Relaxed structures from a DFT study of these cases:
- solid Pd(C8H8NO)2 (C8H8NO has SMILES CC([O-])=Cc1ccccn1); molecular crystal, 2 formula units per primitive cell
- gaseous Pd(C8H8NO)2 (C8H8NO has SMILES CC([O-])=Cc1ccccn1); 2 formula units per primitive cell

They can include metastable forms, forms that only their symmetry keeps from distorting, and reference structures, such as a clean host or a free molecule. Many lattices were held, and may come from another functional.

The crystal (Pd(C8H8NO)2), relaxed in rev-vdW-DF2 with the lattice free:
{"group": "P2_1/c", "cell": {"a": 10.124, "b": 5.846, "c": 13.352, "beta": 120.08}, "sites": [["C", "4e", 0.1456, 0.5149, 0.3067], ["C", "4e", 0.1485, 0.2381, 0.5644], ["C", "4e", 0.1992, 0.049, 0.119], ["C", "4e", 0.2418, 0.1165, 0.5354], ["C", "4e", 0.2993, 0.6287, 0.3556], ["C", "4e", 0.3406, 0.5282, 0.6429], ["C", "4e", 0.4162, 0.5192, 0.3505], ["C", "4e", 0.4349, 0.1041, 0.1143], ["H", "4e", 0.0384, 0.1676, 0.545], ["H", "4e", 0.059, 0.6059, 0.2289], ["H", "4e", 0.1083, 0.5211, 0.3714], ["H", "4e", 0.1296, 0.5531, 0.6437], ["H", "4e", 0.1503, 0.1643, 0.7839], ["H", "4e", 0.207, 0.5474, 0.9904], ["H", "4e", 0.3846, 0.6919, 0.6865], ["H", "4e", 0.3913, 0.1505, 0.811], ["N", "4e", 0.3804, 0.1916, 0.5573], ["O", "4e", 0.3054, 0.669, 0.8996], ["Pd", "2d", 0.5, 0, 0.5]]}

A free molecule (16 C, 16 H, 2 N, 2 O and 1 Pd atoms), relaxed in rev-vdW-DF2:
37
pbc="F F F"
H -4.455 2.266 -3.215
H 4.252 -2.402 3.386
H -3.954 3.096 -0.866
H 2.897 -3.806 1.758
H -3.131 0.347 -4.092
H 3.645 -0.002 3.658
H -1.545 -1.272 -3.882
H 2.356 1.817 3.197
H -2.101 2.016 0.394
H 1.104 -2.687 0.448
H -0.137 -3.981 -2.346
H 1.24 -3.056 -2.972
H -0.262 -3.181 -3.942
H 0.328 4.109 1.649
H -0.631 3.465 2.994
H 1.12 3.757 3.217
O 0.089 -1.718 -1.018
O -0.279 1.59 1.179
C -3.671 1.808 -2.608
C 3.436 -1.966 2.807
C -3.397 2.274 -1.314
C 2.694 -2.746 1.908
C -2.936 0.752 -3.098
C 3.106 -0.638 2.955
C -1.254 -1.004 -2.867
C 1.708 1.309 2.483
C -2.38 1.671 -0.6
C 1.685 -2.137 1.186
C -1.916 0.136 -2.322
C 2.041 -0.052 2.217
C -0.374 -1.851 -2.23
C 0.619 2.015 2.024
N -1.635 0.646 -1.079
N 1.367 -0.826 1.306
C 0.14 -3.086 -2.926
C 0.356 3.419 2.507
Pd -0.126 -0.085 0.106
